Relaxed surfaces of V3O4 (I4/mmm)

Miller indices refer to the conventional cell with roughly a = 4.1 Å, c = 8.2 Å. A slab's termination, or an adsorbate's site, needn't be the most stable one. Unless it was free, the lattice is the bulk crystal's, which may come from another functional.

A (112) slab (40 O and 30 V atoms), relaxed in r2SCAN with the first 20 atoms held:
70
Lattice="7.6822 0 0 1.1284 7.5291 0 0 0 26.3538" pbc="T T F"
V 7.01 2.755 11.943
V 3.733 6.52 11.943
V 4.299 3.746 11.998
V 8.705 7.511 11.998
V 4.866 0.973 12.052
V 1.589 4.737 12.052
O 3.163 0.531 13.146
O 7.569 4.296 13.146
O 0.432 1.547 13.177
O 5.382 2.563 13.208
O 2.634 3.43 13.177
O 4.837 5.312 13.177
O 2.105 6.328 13.208
O 7.039 7.194 13.177
V 3.679 2.122 14.301
V 8.085 5.886 14.301
V 1.535 0.339 14.411
V 0.969 3.113 14.356
V 5.941 4.104 14.411
V 5.374 6.877 14.356
V 8.171 5.948 7.492
V 5.39 2.55 7.952
O 6.504 5.576 8.343
O 7.559 0.044 8.404
O 4.878 0.925 8.404
O 7.072 2.826 8.428
O 4.256 3.816 8.416
O 1.565 4.647 8.438
O 2.154 1.866 8.465
O 3.852 6.607 8.627
V 2.17 6.236 9.373
V 3.211 0.726 9.546
V 0.481 1.607 9.508
V 2.686 3.31 9.521
V 4.976 5.317 9.541
V 6.994 7.205 9.507
V 7.538 4.338 9.605
O 1.492 0.21 10.665
O 3.216 4.973 10.695
O 8.251 5.979 10.676
O 6.492 1.165 10.766
O 3.755 2.199 10.789
O 1.009 3.165 10.762
O 5.92 4.056 10.796
O 5.397 6.987 10.776
O 4.791 0.896 15.565
O 2.053 1.93 15.588
O 4.276 3.637 15.577
O 3.754 6.568 15.558
O 8.665 7.458 15.592
O 7.053 2.884 15.689
O 1.422 4.645 15.678
O 6.458 5.651 15.658
V 2.135 6.285 16.749
V 0.382 1.487 16.846
V 5.334 2.368 16.808
V 2.679 3.418 16.847
V 4.698 5.306 16.813
V 6.988 7.313 16.833
V 7.504 4.387 16.981
O 5.821 4.017 17.727
O 1.473 0.268 17.926
O 6.391 1.228 17.889
O 3.667 2.169 17.95
O 8.108 5.977 17.915
O 5.418 6.808 17.938
O 0.986 3.05 17.95
O 3.17 5.047 18.01
V 3.155 0.544 18.402
V 1.502 4.676 18.862

A (112) slab (40 O and 30 V atoms), relaxed in r2SCAN with the first 28 atoms held:
70
Lattice="7.6822 0 0 1.1284 7.5291 0 0 0 25.2604" pbc="T T F"
O 3.163 0.531 10.842
O 7.569 4.296 10.842
O 0.432 1.547 10.873
O 5.382 2.563 10.904
O 2.634 3.43 10.873
O 4.837 5.312 10.873
O 2.105 6.328 10.904
O 7.039 7.194 10.873
V 3.679 2.122 11.998
V 8.085 5.886 11.998
V 1.535 0.339 12.107
V 0.969 3.113 12.052
V 5.941 4.104 12.107
V 5.374 6.877 12.052
O 4.783 0.914 13.232
O 6.986 2.796 13.232
O 4.238 3.662 13.201
O 1.507 4.678 13.232
O 3.709 6.561 13.232
O 8.644 7.427 13.201
O 2.052 1.93 13.263
O 6.457 5.694 13.263
V 0.349 1.488 14.356
V 5.321 2.479 14.411
V 4.755 5.253 14.356
V 2.044 6.244 14.411
V 2.611 3.47 14.466
V 7.016 7.235 14.466
V 0.481 1.731 7.343
V 4.886 5.496 7.343
V 2.762 3.232 7.426
V 7.167 6.996 7.426
V 2.909 0.611 7.595
V 7.314 4.375 7.595
O 1.392 0.204 8.425
O 6.475 1.175 8.439
O 3.85 2.098 8.39
O 5.797 3.969 8.425
O 3.198 4.939 8.439
O 8.255 5.862 8.39
O 1.056 3.273 8.45
O 5.462 7.038 8.45
V 7.03 2.73 9.658
V 4.282 3.754 9.709
V 3.754 6.495 9.658
V 8.688 7.519 9.709
V 4.895 0.968 9.765
V 1.618 4.733 9.765
O 1.431 0.24 15.509
O 5.837 4.005 15.509
O 3.755 2.119 15.629
O 0.931 2.929 15.587
O 8.16 5.884 15.629
O 5.336 6.694 15.587
O 6.351 1.308 15.658
O 3.074 5.072 15.658
V 2.139 1.945 16.822
V 6.545 5.71 16.822
V 4.799 1.184 17.016
V 7.112 2.627 16.978
V 1.522 4.948 17.016
V 3.835 6.392 16.978
O 3.136 0.582 17.668
O 2.377 3.379 17.668
O 7.541 4.346 17.668
O 6.782 7.144 17.668
O 0.421 1.593 17.786
O 4.826 5.358 17.786
O 5.45 2.397 17.946
O 2.173 6.161 17.946

A (111) slab (64 O and 48 V atoms), relaxed in r2SCAN with the first 36 atoms held:
112
Lattice="9.0876 0 0 -3.6376 11.0038 0 0 0 25.5906" pbc="T T F"
V 5.435 0.498 11.373
O -0.055 3.236 11.387
V 3.616 6 11.373
O -1.873 8.738 11.387
O 0.967 0.408 11.475
V 4.566 3.147 11.489
O -0.852 5.91 11.475
V 2.747 8.649 11.489
O 2.728 2.597 12.113
V 7.272 2.597 12.113
O 1.819 5.348 12.113
O 0.909 8.099 12.113
V 5.453 8.099 12.113
O 0 10.85 12.113
V 0.891 2.048 12.737
V -0.928 7.55 12.737
O 5.511 1.958 12.839
O 4.489 4.786 12.751
O 3.692 7.46 12.839
O 2.67 10.288 12.751
V 0.022 4.697 12.853
V -1.797 10.199 12.853
O 8.181 1.396 13.477
V 2.728 4.147 13.477
O 7.272 4.147 13.477
O 6.363 6.898 13.477
V 0.909 9.649 13.477
O 5.453 9.649 13.477
O 1.764 0.835 14.116
V 5.435 3.598 14.102
O -0.055 6.337 14.116
V 3.616 9.1 14.102
V 6.384 0.745 14.218
O 0.967 3.508 14.204
V 4.566 6.247 14.218
O -0.852 9.01 14.204
O 2.483 4.046 7.271
O 0.663 9.549 7.272
O 5.342 3.469 8.035
O 3.524 8.973 8.038
O 6.226 0.614 8.091
O 4.405 6.116 8.089
V 0.909 3.422 8.26
V -0.911 8.926 8.262
V 3.492 3.042 8.607
V 2.733 5.349 8.583
V 1.673 8.544 8.608
V 0.915 10.852 8.584
O 0.014 0.13 8.735
O -0.87 2.878 8.712
O -1.804 5.63 8.741
O -2.689 8.38 8.712
V 6.376 2.266 9.018
V 4.557 7.766 9.017
V 5.581 5.003 9.185
V 3.766 10.506 9.186
O 1.87 2.154 9.309
O 0.926 5.081 9.298
O 0.051 7.655 9.307
O -0.893 10.585 9.297
O 4.517 1.664 9.889
V -0.856 4.494 9.937
O 2.698 7.165 9.888
V -2.68 9.997 9.937
V 0.062 1.612 10.061
O 3.784 4.425 10.052
V -1.757 7.115 10.062
O 1.965 9.927 10.052
O 7.22 1.12 10.565
O 6.406 3.684 10.562
O 5.4 6.622 10.564
O 4.586 9.186 10.562
V 2.755 1.052 10.804
V 0.937 6.554 10.804
V -0.024 0.191 14.787
V -1.843 5.692 14.787
O 4.599 0.123 15.025
O 3.596 3.06 15.029
O 2.781 5.624 15.026
O 1.776 8.563 15.029
O 6.216 2.319 15.539
V 0.851 5.132 15.529
O 4.398 7.821 15.539
V -0.968 10.635 15.529
V 1.773 2.25 15.654
O 5.483 5.081 15.702
V -0.05 7.752 15.654
O 3.664 10.583 15.702
O -0.013 1.661 16.293
O -0.957 4.591 16.284
O -1.832 7.166 16.293
O -2.776 10.093 16.282
V 4.416 1.741 16.404
V 2.6 7.244 16.406
V 3.624 4.48 16.573
V 1.805 9.981 16.572
O 2.717 1.112 16.856
O 1.783 3.867 16.879
O 0.897 6.616 16.85
O -0.036 9.368 16.879
V 7.266 1.394 17.007
V 6.508 3.702 16.983
V 5.448 6.897 17.007
V 4.689 9.205 16.983
V 0.005 3.32 17.329
V -1.815 8.824 17.33
O 5.593 0.629 17.499
O 3.776 6.131 17.502
O 4.657 3.273 17.553
O 2.84 8.777 17.556
O 7.518 2.697 18.319
O 5.699 8.2 18.32

A (100) slab (48 O and 36 V atoms), relaxed in r2SCAN with the first 28 atoms held:
84
Lattice="8.1297 0 0 -4.0634 8.1271 0 0 0 24.8847" pbc="T T F"
O 2.032 0 11.41
O 6.097 0 11.41
V 2.111 2.015 11.41
V 6.176 2.015 11.41
O 0.078 2.056 11.41
O 4.143 2.056 11.41
O -2.032 4.064 11.41
V 0.001 4.064 11.41
O 2.033 4.064 11.41
V 4.066 4.064 11.41
V -2.109 6.112 11.41
O -0.077 6.071 11.41
V 1.955 6.112 11.41
O 3.988 6.071 11.41
O 0 0 13.475
V 2.032 0 13.475
O 4.065 0 13.475
V 6.097 0 13.475
V -0.078 2.048 13.475
O 1.955 2.008 13.475
V 3.987 2.048 13.475
O 6.02 2.008 13.475
O 0.001 4.064 13.475
O 4.066 4.064 13.475
O -1.954 6.119 13.475
V 0.079 6.079 13.475
O 2.111 6.119 13.475
V 4.144 6.079 13.475
O -2.032 4.064 7.06
O 2.033 4.064 7.06
O 0.048 2.086 7.25
O 4.113 2.086 7.25
O -0.047 6.041 7.25
O 4.018 6.041 7.25
O 2.032 0 7.278
O 6.097 0 7.278
V 2.107 1.9 7.291
V 6.172 1.9 7.291
V -2.106 6.228 7.291
V 1.959 6.228 7.291
V 0.001 4.064 7.482
V 4.066 4.064 7.482
O 0 0 9.337
V 2.032 0 9.35
O 4.065 0 9.337
V 6.097 0 9.35
V -0.075 2.014 9.313
O 1.952 2.015 9.31
V 3.989 2.014 9.313
O 6.017 2.015 9.31
O -1.95 6.112 9.31
V 0.077 6.113 9.313
O 2.114 6.112 9.31
V 4.142 6.113 9.313
O 0.001 4.064 9.379
O 4.066 4.064 9.379
O 2.032 0 15.506
O 6.097 0 15.506
O -2.032 4.064 15.548
V 0.001 4.064 15.535
O 2.033 4.064 15.548
V 4.066 4.064 15.535
O 0.081 2.048 15.575
V 2.108 2.049 15.571
O 4.146 2.048 15.575
V 6.173 2.049 15.571
V -2.107 6.078 15.571
O -0.08 6.079 15.575
V 1.958 6.078 15.571
O 3.985 6.079 15.575
V 2.032 0 17.403
V 6.097 0 17.403
O 1.985 1.977 17.635
O 6.05 1.977 17.635
V -0.074 2.164 17.594
V 3.991 2.164 17.594
O 0.001 4.064 17.607
O 4.066 4.064 17.607
V 0.075 5.963 17.594
V 4.14 5.963 17.594
O -1.984 6.15 17.635
O 2.081 6.15 17.635
O 0 0 17.824
O 4.065 0 17.824

A (001) slab (24 O and 18 V atoms), relaxed in r2SCAN with the first 14 atoms held:
42
Lattice="4.1299 0 0 0 8.1297 0 0 0 24.7428" pbc="T T F"
O 2.065 0.001 11.344
O 0 2.034 11.344
V 2.065 2.034 11.344
O 2.065 4.066 11.344
O 0 6.099 11.344
V 2.065 6.099 11.344
O 0 0.079 13.399
O 2.065 1.956 13.351
V 0 2.112 13.359
V 2.065 3.989 13.392
O 0 4.144 13.399
O 2.065 6.021 13.351
V 0 6.177 13.359
V 2.065 8.053 13.392
V 0 4.027 7.212
V 0 8.092 7.212
O 2.065 4.029 7.343
O 2.065 8.094 7.343
O 0 1.932 7.372
O 0 5.997 7.372
V 2.065 0.091 9.23
O 0 4.023 9.189
V 2.065 4.156 9.23
O 0 8.088 9.189
V 0 1.998 9.29
O 2.065 2.111 9.332
V 0 6.062 9.29
O 2.065 6.176 9.332
O 0 1.994 15.4
V 0 4.025 15.413
O 2.065 4.04 15.385
O 0 6.059 15.4
V 0 8.09 15.413
O 2.065 8.105 15.385
V 2.065 0.124 17.29
V 2.065 4.188 17.29
V 0 2.054 17.362
V 0 6.118 17.362
O 0 0.016 17.538
O 0 4.08 17.538
O 2.065 2.133 17.719
O 2.065 6.198 17.719
